Relaxed structures from a DFT study of the Si vacancy at the threading edge (a-type) dislocation in SiC (P63mc)

They can include metastable forms and reference structures, such as a clean host or a free molecule. Learned potentials proposed many of the starting structures, and made any amorphous part.

The defect in the dipole's cell (C240Si239, charge +1, net moment 1 μB), relaxed in r2SCAN:
479
Lattice="13.9724 -16.1839 0.0157 16.7774 16.1839 -0.0009 0 0 10.0766" pbc="T T T"
Si 2.994 -3.256 0.005
Si 8.903 -3.32 0.009
Si 11.856 -3.204 0.008
Si 9.967 -0.526 0.006
Si 16.071 -0.415 0.011
Si 19.228 -0.291 0.027
Si 23.255 -0.297 0.019
Si 4.022 2.101 0.011
Si 7.674 2.089 0.025
Si 10.905 2.226 0.007
Si 28.413 2.243 0.013
Si 14.015 2.282 0.009
Si 17.037 2.347 0.022
Si 25.366 2.306 0.025
Si 9.035 4.892 0.004
Si 12.173 4.974 0.004
Si 15.236 5.022 0.004
Si 4.796 -0.765 0.074
Si 7.112 -0.793 0.112
C 5.95 -3.457 1.849
C 14.772 -13.972 1.902
C 10.356 -11.267 1.893
C 13.442 -11.29 1.901
C 16.598 -11.328 1.909
C 8.973 -8.587 1.883
C 12.008 -8.615 1.894
C 15.095 -8.606 1.902
C 18.221 -8.592 1.908
C 21.335 -8.565 1.911
C 7.482 -5.983 1.874
C 10.495 -5.958 1.887
C 13.522 -5.913 1.896
C 16.612 -5.864 1.9
C 19.745 -5.767 1.91
C 22.874 -5.757 1.906
C 8.909 -3.349 1.885
C 3.003 -3.248 1.886
C 11.86 -3.224 1.896
C 14.9 -3.174 1.898
C 18.03 -3.083 1.9
C 24.545 -3.065 1.9
C 21.288 -2.933 1.917
C 4.662 -0.677 1.924
C 7.294 -0.748 1.938
C 1.798 -0.489 1.875
C 10.059 -0.544 1.887
C 13.032 -0.469 1.892
C 16.106 -0.418 1.899
C 26.401 -0.416 1.898
C 29.519 -0.444 1.896
C 19.33 -0.295 1.94
C 23.138 -0.311 1.929
C 4.076 2.095 1.895
C 7.536 2.061 1.903
C 10.856 2.205 1.898
C 28.379 2.239 1.901
C 14.032 2.273 1.897
C 17.165 2.338 1.9
C 25.221 2.294 1.906
C 20.307 2.594 1.868
C 22.063 2.576 1.863
C 5.818 4.797 1.896
C 9.007 4.87 1.905
C 12.157 4.954 1.897
C 15.238 5.001 1.89
C 24.131 5.042 1.874
C 18.23 5.094 1.875
C 21.18 5.257 1.86
C 10.48 7.659 1.895
C 13.583 7.683 1.89
C 16.628 7.712 1.884
C 19.639 7.74 1.874
C 22.72 7.7 1.873
C 21.189 10.245 1.874
C 12.038 10.387 1.888
C 15.125 10.38 1.885
C 18.158 10.355 1.881
C 16.785 13.045 1.885
C 13.719 13.068 1.885
Si 21.292 -1.06 2.397
Si 13.108 -14.861 2.528
Si 11.848 -12.172 2.527
Si 14.971 -12.194 2.525
Si 10.461 -9.499 2.525
Si 13.533 -9.507 2.527
Si 16.648 -9.513 2.527
Si 19.784 -9.533 2.526
Si 5.943 -6.777 2.52
Si 8.988 -6.848 2.523
Si 12.014 -6.842 2.525
Si 15.08 -6.801 2.526
Si 18.197 -6.747 2.527
Si 21.316 -6.709 2.529
Si 7.453 -4.272 2.515
Si 4.437 -4.224 2.514
Si 10.42 -4.204 2.522
Si 13.413 -4.122 2.524
Si 16.505 -4.052 2.524
Si 26.098 -3.998 2.528
Si 19.685 -3.91 2.529
Si 22.916 -3.919 2.529
Si 5.971 -1.76 2.51
Si 8.734 -1.604 2.521
Si 3.168 -1.489 2.532
Si 11.604 -1.436 2.522
Si 14.629 -1.38 2.523
Si 17.776 -1.289 2.527
Si 24.743 -1.279 2.526
Si 27.916 -1.336 2.527
Si 5.703 0.97 2.471
Si 9.347 1.18 2.508
Si 2.317 1.258 2.506
Si 12.553 1.308 2.519
Si 15.693 1.366 2.526
Si 26.727 1.356 2.528
Si 18.906 1.506 2.532
Si 23.478 1.477 2.526
Si 4.191 3.904 2.502
Si 7.437 3.884 2.501
Si 10.641 4.004 2.514
Si 13.759 4.064 2.52
Si 16.811 4.121 2.521
Si 25.551 4.068 2.523
Si 19.784 4.3 2.513
Si 22.568 4.277 2.511
Si 8.942 6.702 2.517
Si 12.059 6.76 2.519
Si 15.133 6.789 2.52
Si 18.155 6.843 2.52
Si 24.201 6.784 2.521
Si 21.174 6.932 2.518
Si 10.472 9.485 2.516
Si 13.583 9.478 2.517
Si 16.635 9.475 2.519
Si 19.649 9.454 2.519
Si 18.244 12.101 2.519
Si 15.228 12.156 2.516
Si 17.014 14.818 2.514
C 5.951 -1.847 4.327
C 13.173 -14.864 4.425
C 11.885 -12.177 4.421
C 14.996 -12.193 4.425
C 10.475 -9.508 4.417
C 13.546 -9.511 4.423
C 16.657 -9.511 4.429
C 19.787 -9.541 4.436
C 8.991 -6.862 4.406
C 12.015 -6.855 4.417
C 5.938 -6.794 4.4
C 15.08 -6.806 4.426
C 18.203 -6.746 4.434
C 21.32 -6.715 4.437
C 4.431 -4.254 4.386
C 7.452 -4.305 4.391
C 10.416 -4.232 4.405
C 13.393 -4.139 4.419
C 16.495 -4.058 4.428
C 22.952 -3.963 4.441
C 26.126 -4.014 4.431
C 19.713 -3.882 4.441
C 8.759 -1.682 4.403
C 3.214 -1.509 4.408
C 11.551 -1.463 4.417
C 14.545 -1.404 4.418
C 27.994 -1.351 4.422
C 17.626 -1.297 4.41
C 24.888 -1.306 4.41
C 5.635 1.059 4.413
C 9.311 1.179 4.423
C 2.36 1.265 4.415
C 12.476 1.298 4.421
C 26.823 1.346 4.417
C 15.571 1.355 4.417
C 23.692 1.444 4.401
C 18.604 1.548 4.401
C 4.196 3.918 4.412
C 7.424 3.86 4.416
C 10.616 3.995 4.418
C 13.717 4.054 4.418
C 16.746 4.125 4.413
C 25.598 4.058 4.415
C 19.715 4.29 4.389
C 22.629 4.257 4.388
C 8.932 6.69 4.42
C 12.048 6.75 4.419
C 15.117 6.782 4.415
C 18.137 6.835 4.405
C 24.213 6.776 4.407
C 21.172 6.901 4.392
C 19.649 9.435 4.397
C 10.478 9.466 4.421
C 13.588 9.469 4.415
C 16.639 9.468 4.407
C 15.254 12.145 4.409
C 18.264 12.089 4.399
C 17.073 14.802 4.41
C 20.662 -0.466 4.496
C 21.756 -1.22 4.559
Si 14.82 -13.973 5.046
Si 10.391 -11.268 5.048
Si 13.469 -11.293 5.045
Si 16.609 -11.33 5.041
Si 8.98 -8.592 5.044
Si 12.016 -8.622 5.045
Si 15.098 -8.611 5.045
Si 18.222 -8.603 5.047
Si 21.332 -8.583 5.049
Si 7.475 -6.006 5.042
Si 10.489 -5.975 5.043
Si 13.51 -5.925 5.044
Si 16.6 -5.872 5.046
Si 19.745 -5.789 5.05
Si 5.946 -3.503 5.045
Si 8.896 -3.407 5.048
Si 3.031 -3.263 5.034
Si 11.827 -3.242 5.043
Si 14.858 -3.187 5.043
Si 4.78 -0.69 5.001
Si 12.938 -0.482 5.048
Si 15.956 -0.42 5.045
Si 26.533 -0.422 5.044
Si 23.492 -0.302 5.039
Si 18.908 -0.156 5.048
Si 7.523 2.016 5.042
Si 4.082 2.111 5.022
Si 10.81 2.2 5.04
Si 28.457 2.238 5.044
Si 13.943 2.265 5.041
Si 25.367 2.301 5.04
Si 16.986 2.369 5.037
Si 5.815 4.786 5.031
Si 8.991 4.845 5.03
Si 12.132 4.942 5.037
Si 15.197 5.002 5.042
Si 24.161 5.041 5.044
Si 18.19 5.096 5.042
Si 21.177 5.194 5.024
Si 10.48 7.636 5.035
Si 13.578 7.675 5.038
Si 16.622 7.71 5.038
Si 19.642 7.719 5.038
Si 22.713 7.679 5.04
Si 21.187 10.228 5.038
Si 18.172 10.344 5.036
Si 12.058 10.369 5.035
Si 15.141 10.371 5.036
Si 16.825 13.034 5.035
Si 13.768 13.058 5.033
Si 22.899 -5.804 5.05
Si 17.99 -3.079 5.051
Si 21.382 -3.092 5.085
Si 24.612 -3.091 5.053
Si 7.267 -1.013 5.1
Si 9.98 -0.561 5.065
Si 1.883 -0.495 5.056
Si 29.605 -0.45 5.052
Si 19.973 2.588 5.075
Si 22.366 2.552 5.072
C 14.816 -13.973 6.941
C 10.398 -11.256 6.934
C 13.465 -11.283 6.936
C 16.603 -11.322 6.937
C 8.989 -8.569 6.923
C 12.018 -8.605 6.932
C 15.098 -8.603 6.938
C 18.224 -8.602 6.945
C 21.334 -8.576 6.948
C 7.479 -5.978 6.915
C 10.487 -5.943 6.925
C 13.514 -5.909 6.934
C 16.608 -5.869 6.942
C 19.745 -5.776 6.948
C 5.946 -3.484 6.906
C 3.026 -3.263 6.903
C 8.869 -3.339 6.914
C 11.819 -3.223 6.927
C 14.867 -3.182 6.934
C 18.006 -3.094 6.942
C 24.57 -3.076 6.946
C 5.122 -0.775 6.876
C 6.77 -0.8 6.89
C 2.005 -0.504 6.938
C 9.824 -0.549 6.942
C 12.901 -0.479 6.936
C 29.633 -0.452 6.94
C 15.948 -0.433 6.935
C 26.544 -0.428 6.936
C 18.955 -0.324 6.907
C 23.496 -0.349 6.904
C 4.083 2.11 6.926
C 7.604 2.084 6.938
C 10.842 2.217 6.936
C 28.475 2.237 6.935
C 13.942 2.271 6.935
C 16.944 2.334 6.933
C 25.443 2.293 6.929
C 19.777 2.598 6.917
C 22.601 2.581 6.908
C 5.827 4.778 6.933
C 9.015 4.882 6.926
C 12.144 4.965 6.931
C 15.203 5.011 6.932
C 18.182 5.117 6.921
C 24.182 5.072 6.922
C 21.179 5.215 6.887
C 10.48 7.661 6.931
C 13.579 7.69 6.929
C 16.62 7.726 6.921
C 19.641 7.738 6.91
C 22.717 7.703 6.912
C 21.187 10.247 6.91
C 12.045 10.385 6.929
C 15.136 10.385 6.923
C 18.17 10.355 6.914
C 16.824 13.041 6.918
C 13.751 13.063 6.922
C 22.873 -5.763 6.951
C 21.298 -2.911 6.96
Si 4.57 -2.481 7.545
Si 19.503 -2.087 7.548
Si 20.11 0.909 7.542
Si 22.321 0.883 7.534
Si 13.303 -13.06 7.568
Si 16.488 -13.122 7.57
Si 18.215 -10.457 7.569
Si 11.955 -10.377 7.567
Si 15.053 -10.407 7.566
Si 8.938 -10.301 7.566
Si 7.482 -7.689 7.563
Si 10.507 -7.698 7.565
Si 13.549 -7.702 7.565
Si 16.648 -7.695 7.566
Si 19.77 -7.649 7.569
Si 5.95 -5.164 7.563
Si 8.959 -5.082 7.567
Si 11.963 -5.007 7.563
Si 15.018 -4.982 7.563
Si 18.128 -4.915 7.563
Si 24.477 -4.885 7.568
Si 21.301 -4.822 7.578
Si 7.338 -2.536 7.57
Si 10.251 -2.329 7.564
Si 13.265 -2.268 7.562
Si 16.336 -2.22 7.562
Si 26.226 -2.202 7.567
Si 23.046 -2.102 7.567
Si 3.735 0.341 7.566
Si 8.101 0.333 7.587
Si 0.522 0.442 7.559
Si 11.263 0.44 7.57
Si 14.335 0.489 7.568
Si 25.109 0.53 7.574
Si 28.159 0.471 7.57
Si 17.344 0.562 7.58
Si 5.835 2.913 7.571
Si 9.156 3.076 7.56
Si 12.333 3.172 7.562
Si 15.389 3.228 7.567
Si 27.009 3.163 7.568
Si 24.088 3.348 7.572
Si 18.296 3.39 7.573
Si 21.193 3.533 7.559
Si 7.396 5.746 7.556
Si 10.546 5.838 7.557
Si 13.647 5.899 7.561
Si 16.665 5.974 7.562
Si 19.661 6.026 7.556
Si 22.706 5.995 7.558
Si 21.181 8.54 7.558
Si 8.908 8.563 7.557
Si 12.028 8.58 7.556
Si 15.102 8.611 7.557
Si 18.137 8.614 7.556
Si 19.716 11.179 7.555
Si 13.622 11.281 7.553
Si 16.689 11.273 7.555
Si 18.403 13.91 7.554
Si 15.353 13.96 7.552
C 8.922 -10.298 9.447
C 7.486 -7.672 9.44
C 5.955 -5.133 9.433
C 8.978 -5.064 9.448
C 4.512 -2.467 9.428
C 7.397 -2.494 9.435
C 3.541 0.365 9.434
C 8.303 0.37 9.443
C 20.418 0.906 9.413
C 22.027 0.889 9.408
C 24.041 3.346 9.449
C 21.198 3.596 9.376
C 16.684 5.978 9.447
C 19.663 6.05 9.429
C 22.712 6.017 9.429
C 18.131 8.623 9.441
C 21.186 8.553 9.438
C 19.701 11.184 9.444
C 13.601 11.29 9.45
C 16.669 11.284 9.447
C 18.35 13.919 9.445
C 15.299 13.967 9.447
C 14.391 -15.733 9.46
C 13.256 -13.054 9.466
C 16.453 -13.116 9.474
C 18.215 -10.458 9.476
C 11.935 -10.372 9.461
C 15.039 -10.401 9.469
C 10.508 -7.691 9.453
C 13.55 -7.693 9.463
C 16.653 -7.687 9.469
C 19.77 -7.634 9.476
C 11.981 -4.991 9.458
C 15.038 -4.969 9.463
C 18.145 -4.901 9.466
C 24.458 -4.871 9.469
C 21.3 -4.806 9.483
C 10.305 -2.305 9.453
C 13.322 -2.253 9.458
C 16.399 -2.21 9.463
C 26.167 -2.196 9.465
C 19.581 -2.089 9.462
C 22.975 -2.096 9.47
C 11.379 0.46 9.452
C 14.443 0.502 9.46
C 24.956 0.533 9.474
C 28.064 0.476 9.463
C 17.515 0.567 9.476
C 5.84 2.871 9.468
C 9.195 3.092 9.468
C 12.385 3.186 9.464
C 15.451 3.24 9.462
C 26.954 3.168 9.463
C 18.357 3.39 9.451
C 7.399 5.749 9.464
C 10.561 5.851 9.463
C 13.668 5.91 9.457
C 8.907 8.576 9.461
C 12.027 8.591 9.456
C 15.101 8.619 9.45
Si 14.761 -13.971 10.088
Si 13.44 -11.279 10.087
Si 16.583 -11.322 10.089
Si 10.369 -11.246 10.086
Si 8.979 -8.56 10.082
Si 12.009 -8.597 10.084
Si 15.09 -8.598 10.085
Si 18.22 -8.602 10.085
Si 21.335 -8.572 10.088
Si 7.48 -5.954 10.081
Si 10.495 -5.934 10.082
Si 13.522 -5.898 10.082
Si 16.613 -5.861 10.081
Si 19.739 -5.781 10.086
Si 22.877 -5.764 10.085
Si 5.947 -3.42 10.064
Si 14.902 -3.165 10.081
Si 18.036 -3.08 10.074
Si 24.539 -3.062 10.078
Si 21.286 -2.944 10.061
Si 1.873 -0.494 10.067
Si 12.999 -0.462 10.082
Si 26.436 -0.415 10.086
Si 29.546 -0.444 10.086
Si 19.896 2.593 10.072
Si 22.496 2.58 10.07
Si 5.827 4.771 10.072
Si 18.216 5.127 10.079
Si 24.155 5.078 10.08
Si 21.183 5.25 10.074
Si 10.49 7.667 10.075
Si 13.588 7.699 10.076
Si 16.628 7.731 10.077
Si 22.721 7.72 10.077
Si 19.645 7.757 10.077
Si 21.192 10.27 10.078
Si 12.039 10.395 10.071
Si 15.127 10.392 10.074
Si 18.159 10.362 10.076
Si 13.717 13.074 10.07
Si 16.787 13.052 10.075

The defect in the dipole's cell (C240Si239, charge -1, net moment 1 μB), relaxed in r2SCAN:
479
Lattice="13.9724 -16.1839 0.0157 16.7774 16.1839 -0.0009 0 0 10.0766" pbc="T T T"
Si 14.765 -13.97 0.015
Si 13.443 -11.278 0.014
Si 16.587 -11.319 0.014
Si 10.372 -11.248 0.014
Si 18.223 -8.595 0.013
Si 21.335 -8.564 0.018
Si 19.741 -5.772 0.026
Si 22.869 -5.751 0.029
Si 2.992 -3.26 0.006
Si 8.901 -3.321 0.008
Si 24.528 -3.05 0.026
Si 21.274 -2.926 0.019
Si 26.437 -0.409 0.031
Si 29.549 -0.442 0.017
Si 4.026 2.103 0.012
Si 7.674 2.091 0.024
Si 28.416 2.244 0.02
Si 25.369 2.303 0.041
Si 9.034 4.896 0.003
Si 10.487 7.674 0.002
Si 12.032 10.401 0.003
Si 13.712 13.078 0.004
Si 16.785 13.051 0.003
Si 4.794 -0.767 0.075
Si 7.108 -0.794 0.11
Si 23.254 -0.295 0.07
C 5.948 -3.461 1.849
C 19.189 -0.275 1.832
C 14.779 -13.971 1.906
C 10.361 -11.263 1.898
C 13.447 -11.288 1.904
C 16.601 -11.328 1.912
C 8.973 -8.589 1.885
C 12.01 -8.614 1.896
C 15.095 -8.605 1.904
C 18.221 -8.59 1.912
C 21.334 -8.56 1.916
C 7.481 -5.985 1.875
C 10.493 -5.958 1.888
C 13.52 -5.912 1.896
C 16.608 -5.864 1.901
C 19.738 -5.762 1.924
C 22.868 -5.74 1.924
C 3.002 -3.251 1.888
C 8.905 -3.349 1.884
C 11.854 -3.224 1.893
C 14.891 -3.174 1.892
C 18.014 -3.084 1.897
C 24.542 -3.055 1.922
C 21.247 -2.895 1.928
C 7.287 -0.75 1.937
C 4.66 -0.68 1.925
C 1.802 -0.49 1.878
C 10.049 -0.543 1.883
C 13.013 -0.467 1.882
C 16.065 -0.414 1.875
C 26.423 -0.413 1.915
C 29.53 -0.443 1.904
C 23.195 -0.295 1.941
C 4.081 2.095 1.897
C 7.537 2.061 1.903
C 10.852 2.208 1.892
C 28.39 2.242 1.908
C 14.022 2.276 1.883
C 17.149 2.342 1.876
C 25.236 2.305 1.92
C 20.302 2.584 1.851
C 22.067 2.571 1.866
C 5.82 4.799 1.898
C 9.006 4.873 1.904
C 12.154 4.958 1.892
C 15.234 5.003 1.879
C 24.133 5.04 1.878
C 18.23 5.089 1.864
C 21.181 5.25 1.857
C 10.477 7.666 1.899
C 13.582 7.686 1.889
C 16.628 7.71 1.88
C 19.64 7.736 1.872
C 22.721 7.696 1.874
C 21.188 10.241 1.874
C 12.037 10.392 1.896
C 15.125 10.379 1.888
C 18.158 10.352 1.881
C 16.787 13.043 1.889
C 13.721 13.07 1.895
Si 13.112 -14.861 2.534
Si 11.851 -12.172 2.532
Si 14.975 -12.192 2.528
Si 10.463 -9.5 2.528
Si 13.535 -9.506 2.529
Si 16.652 -9.509 2.53
Si 19.786 -9.525 2.53
Si 8.987 -6.852 2.524
Si 5.942 -6.784 2.521
Si 12.015 -6.842 2.525
Si 15.082 -6.798 2.527
Si 18.2 -6.737 2.534
Si 21.313 -6.692 2.54
Si 7.451 -4.275 2.515
Si 4.435 -4.23 2.515
Si 10.418 -4.204 2.521
Si 13.412 -4.119 2.521
Si 16.506 -4.045 2.523
Si 26.086 -3.987 2.541
Si 19.691 -3.878 2.549
Si 5.967 -1.764 2.51
Si 8.729 -1.603 2.52
Si 3.167 -1.493 2.534
Si 11.596 -1.434 2.516
Si 14.613 -1.375 2.511
Si 17.737 -1.278 2.5
Si 24.73 -1.256 2.549
Si 27.92 -1.332 2.539
Si 21.009 -0.955 2.477
Si 5.708 0.967 2.47
Si 9.347 1.184 2.504
Si 2.321 1.257 2.508
Si 12.55 1.31 2.51
Si 15.687 1.365 2.507
Si 23.476 1.45 2.546
Si 26.729 1.356 2.539
Si 18.891 1.486 2.502
Si 4.195 3.906 2.503
Si 7.439 3.888 2.501
Si 10.641 4.008 2.51
Si 13.757 4.065 2.51
Si 16.808 4.114 2.504
Si 25.554 4.063 2.53
Si 19.784 4.283 2.504
Si 22.569 4.264 2.514
Si 8.94 6.711 2.519
Si 12.056 6.765 2.518
Si 15.131 6.786 2.514
Si 18.155 6.833 2.515
Si 24.201 6.776 2.523
Si 21.174 6.921 2.517
Si 19.648 9.446 2.519
Si 10.462 9.501 2.525
Si 13.578 9.481 2.52
Si 16.633 9.471 2.518
Si 18.243 12.097 2.521
Si 15.224 12.156 2.521
Si 17.017 14.817 2.519
Si 22.883 -3.867 2.556
C 20.696 -0.576 4.206
C 5.95 -1.85 4.327
C 13.179 -14.864 4.431
C 11.889 -12.177 4.427
C 14.999 -12.192 4.428
C 10.477 -9.508 4.42
C 13.547 -9.51 4.425
C 16.659 -9.509 4.432
C 19.788 -9.537 4.44
C 8.991 -6.863 4.407
C 12.014 -6.854 4.417
C 5.938 -6.798 4.401
C 15.079 -6.805 4.427
C 18.204 -6.741 4.441
C 21.321 -6.711 4.447
C 4.43 -4.258 4.387
C 7.451 -4.307 4.391
C 10.413 -4.231 4.404
C 13.39 -4.138 4.417
C 16.492 -4.056 4.426
C 26.133 -4.014 4.443
C 8.754 -1.68 4.402
C 3.214 -1.513 4.41
C 11.546 -1.461 4.412
C 14.538 -1.401 4.406
C 17.617 -1.286 4.387
C 24.915 -1.301 4.435
C 28.008 -1.349 4.433
C 5.638 1.054 4.413
C 9.311 1.181 4.419
C 2.364 1.264 4.419
C 12.475 1.299 4.411
C 26.832 1.347 4.429
C 15.572 1.353 4.399
C 23.7 1.432 4.42
C 18.623 1.523 4.373
C 4.199 3.918 4.414
C 7.425 3.862 4.416
C 10.617 3.997 4.414
C 13.718 4.053 4.409
C 16.749 4.119 4.397
C 25.603 4.056 4.423
C 19.717 4.282 4.379
C 22.635 4.252 4.39
C 8.932 6.693 4.423
C 12.05 6.749 4.418
C 15.118 6.78 4.41
C 18.138 6.831 4.4
C 24.215 6.774 4.409
C 21.173 6.895 4.391
C 19.649 9.43 4.397
C 10.481 9.465 4.43
C 13.589 9.468 4.418
C 16.639 9.465 4.407
C 15.258 12.143 4.414
C 18.265 12.086 4.402
C 17.079 14.801 4.415
C 22.964 -3.968 4.465
C 19.725 -3.871 4.462
C 21.844 -1.256 4.751
Si 14.821 -13.974 5.05
Si 13.469 -11.293 5.049
Si 16.611 -11.327 5.043
Si 8.98 -8.596 5.045
Si 12.016 -8.622 5.047
Si 15.099 -8.608 5.046
Si 7.474 -6.01 5.042
Si 10.488 -5.975 5.043
Si 13.511 -5.922 5.043
Si 16.603 -5.864 5.046
Si 5.945 -3.506 5.046
Si 8.894 -3.406 5.047
Si 3.03 -3.267 5.035
Si 11.827 -3.24 5.039
Si 14.861 -3.182 5.036
Si 18.001 -3.061 5.037
Si 4.778 -0.693 5.002
Si 12.943 -0.484 5.038
Si 15.978 -0.43 5.018
Si 19.046 -0.223 4.952
Si 7.529 2.02 5.041
Si 4.084 2.111 5.023
Si 10.815 2.201 5.034
Si 13.955 2.261 5.027
Si 17.01 2.349 5.01
Si 25.355 2.287 5.046
Si 19.99 2.561 5.049
Si 5.817 4.792 5.033
Si 8.994 4.852 5.029
Si 12.137 4.943 5.032
Si 15.204 4.995 5.03
Si 24.162 5.033 5.046
Si 18.195 5.083 5.029
Si 21.178 5.179 5.019
Si 10.482 7.642 5.037
Si 13.58 7.674 5.036
Si 16.624 7.704 5.034
Si 19.643 7.71 5.035
Si 22.713 7.67 5.04
Si 21.186 10.222 5.039
Si 18.172 10.338 5.036
Si 12.057 10.373 5.042
Si 15.141 10.37 5.038
Si 16.824 13.032 5.038
Si 13.768 13.06 5.04
Si 10.39 -11.272 5.052
Si 18.224 -8.593 5.05
Si 21.334 -8.57 5.054
Si 19.752 -5.761 5.057
Si 22.902 -5.789 5.061
Si 24.613 -3.081 5.063
Si 21.422 -3.024 5.144
Si 7.263 -1.007 5.096
Si 9.98 -0.56 5.061
Si 1.884 -0.497 5.058
Si 29.607 -0.452 5.058
Si 26.532 -0.428 5.056
Si 23.457 -0.345 5.069
Si 28.454 2.235 5.051
Si 22.364 2.533 5.072
C 14.822 -13.973 6.945
C 10.402 -11.255 6.939
C 13.469 -11.282 6.94
C 16.605 -11.321 6.94
C 8.99 -8.57 6.925
C 12.019 -8.604 6.934
C 15.098 -8.602 6.94
C 18.224 -8.601 6.949
C 7.479 -5.981 6.916
C 10.486 -5.943 6.925
C 13.512 -5.908 6.934
C 16.606 -5.868 6.943
C 5.946 -3.486 6.906
C 3.026 -3.266 6.905
C 8.867 -3.339 6.913
C 11.817 -3.222 6.924
C 14.864 -3.18 6.928
C 18.001 -3.094 6.935
C 5.122 -0.777 6.876
C 6.77 -0.801 6.889
C 2.009 -0.504 6.941
C 9.822 -0.548 6.939
C 12.898 -0.478 6.927
C 29.643 -0.451 6.947
C 15.946 -0.437 6.911
C 18.981 -0.343 6.855
C 4.086 2.11 6.927
C 7.606 2.084 6.936
C 10.842 2.217 6.93
C 28.483 2.239 6.942
C 13.942 2.269 6.92
C 16.947 2.33 6.903
C 25.454 2.293 6.939
C 19.784 2.585 6.897
C 22.609 2.576 6.913
C 5.829 4.78 6.935
C 9.016 4.884 6.925
C 12.145 4.965 6.926
C 15.205 5.008 6.921
C 18.184 5.111 6.91
C 24.186 5.069 6.926
C 21.181 5.208 6.884
C 10.481 7.662 6.935
C 13.58 7.69 6.928
C 16.621 7.723 6.918
C 19.642 7.733 6.908
C 22.717 7.698 6.913
C 21.187 10.243 6.911
C 12.046 10.386 6.937
C 15.137 10.384 6.926
C 18.17 10.352 6.915
C 16.825 13.04 6.922
C 13.754 13.064 6.931
C 21.335 -8.573 6.954
C 19.744 -5.779 6.959
C 22.874 -5.764 6.966
C 24.574 -3.074 6.962
C 21.294 -2.952 7.024
C 26.562 -0.425 6.951
C 23.546 -0.341 6.952
Si 4.569 -2.483 7.546
Si 19.514 -2.094 7.543
Si 17.367 0.548 7.526
Si 20.13 0.886 7.51
Si 22.338 0.87 7.548
Si 15.398 3.221 7.547
Si 13.305 -13.061 7.572
Si 16.49 -13.121 7.572
Si 18.216 -10.451 7.571
Si 11.956 -10.378 7.57
Si 15.055 -10.404 7.569
Si 8.938 -10.306 7.57
Si 7.481 -7.694 7.563
Si 10.507 -7.7 7.566
Si 13.551 -7.7 7.566
Si 16.65 -7.689 7.568
Si 19.77 -7.638 7.575
Si 5.949 -5.168 7.563
Si 8.958 -5.084 7.567
Si 11.964 -5.006 7.562
Si 15.02 -4.978 7.561
Si 18.131 -4.907 7.563
Si 24.473 -4.877 7.581
Si 21.298 -4.815 7.608
Si 7.337 -2.537 7.569
Si 10.251 -2.328 7.562
Si 13.268 -2.267 7.556
Si 16.344 -2.218 7.551
Si 26.222 -2.197 7.58
Si 23.044 -2.092 7.597
Si 3.736 0.34 7.567
Si 8.101 0.334 7.585
Si 0.524 0.441 7.564
Si 11.265 0.44 7.563
Si 14.344 0.486 7.551
Si 25.12 0.528 7.601
Si 28.163 0.469 7.579
Si 5.837 2.917 7.571
Si 9.159 3.08 7.557
Si 12.338 3.171 7.553
Si 27.01 3.16 7.574
Si 24.09 3.338 7.578
Si 18.304 3.373 7.553
Si 21.195 3.517 7.552
Si 7.398 5.754 7.557
Si 10.548 5.842 7.556
Si 13.651 5.897 7.554
Si 16.67 5.965 7.553
Si 19.663 6.015 7.55
Si 22.706 5.984 7.558
Si 21.181 8.532 7.557
Si 8.909 8.574 7.564
Si 12.028 8.583 7.559
Si 15.103 8.608 7.556
Si 18.137 8.607 7.554
Si 19.715 11.174 7.556
Si 13.62 11.283 7.56
Si 16.688 11.271 7.557
Si 18.402 13.908 7.557
Si 15.352 13.96 7.559
C 7.486 -7.674 9.441
C 5.954 -5.136 9.434
C 8.976 -5.065 9.449
C 4.511 -2.47 9.429
C 7.394 -2.495 9.435
C 3.544 0.365 9.436
C 8.297 0.37 9.441
C 11.371 0.462 9.446
C 14.43 0.505 9.443
C 17.49 0.573 9.419
C 20.409 0.899 9.391
C 22.025 0.881 9.419
C 15.446 3.242 9.443
C 18.357 3.385 9.433
C 21.201 3.59 9.37
C 16.685 5.975 9.439
C 19.664 6.045 9.423
C 22.713 6.013 9.429
C 21.187 8.549 9.437
C 15.102 8.618 9.45
C 18.132 8.62 9.44
C 19.701 11.181 9.445
C 16.67 11.282 9.45
C 18.352 13.918 9.448
C 14.398 -15.731 9.464
C 13.263 -13.052 9.471
C 16.458 -13.114 9.476
C 18.216 -10.456 9.478
C 11.939 -10.37 9.464
C 15.043 -10.399 9.472
C 8.924 -10.3 9.451
C 10.508 -7.691 9.454
C 13.551 -7.691 9.464
C 16.653 -7.686 9.471
C 19.77 -7.633 9.482
C 11.979 -4.991 9.457
C 15.036 -4.967 9.461
C 18.143 -4.9 9.468
C 24.456 -4.866 9.483
C 21.297 -4.81 9.508
C 10.301 -2.305 9.451
C 13.316 -2.252 9.453
C 16.391 -2.208 9.454
C 26.169 -2.192 9.48
C 19.564 -2.086 9.453
C 22.976 -2.093 9.498
C 24.974 0.543 9.492
C 28.075 0.479 9.471
C 5.842 2.872 9.468
C 9.193 3.094 9.465
C 12.381 3.188 9.455
C 26.962 3.172 9.47
C 24.043 3.341 9.458
C 7.399 5.752 9.466
C 10.56 5.853 9.462
C 13.667 5.911 9.451
C 8.907 8.58 9.47
C 12.027 8.594 9.46
C 13.601 11.292 9.457
C 15.302 13.968 9.453
Si 8.979 -8.565 10.084
Si 12.012 -8.597 10.086
Si 15.093 -8.595 10.086
Si 7.479 -5.958 10.081
Si 10.495 -5.935 10.082
Si 13.524 -5.895 10.082
Si 16.617 -5.855 10.083
Si 5.946 -3.423 10.065
Si 11.855 -3.202 10.082
Si 14.904 -3.16 10.077
Si 18.038 -3.072 10.075
Si 1.875 -0.495 10.07
Si 9.964 -0.525 10.079
Si 12.995 -0.459 10.073
Si 16.064 -0.409 10.064
Si 19.176 -0.279 10.058
Si 10.905 2.229 10.077
Si 14.015 2.282 10.071
Si 17.035 2.34 10.073
Si 19.897 2.579 10.056
Si 22.493 2.567 10.078
Si 5.829 4.777 10.074
Si 12.172 4.976 10.075
Si 15.236 5.018 10.07
Si 18.218 5.116 10.069
Si 24.154 5.069 10.084
Si 21.184 5.237 10.072
Si 13.586 7.7 10.075
Si 16.628 7.726 10.073
Si 19.645 7.749 10.074
Si 22.721 7.712 10.078
Si 21.191 10.264 10.078
Si 15.124 10.392 10.076
Si 18.158 10.357 10.077
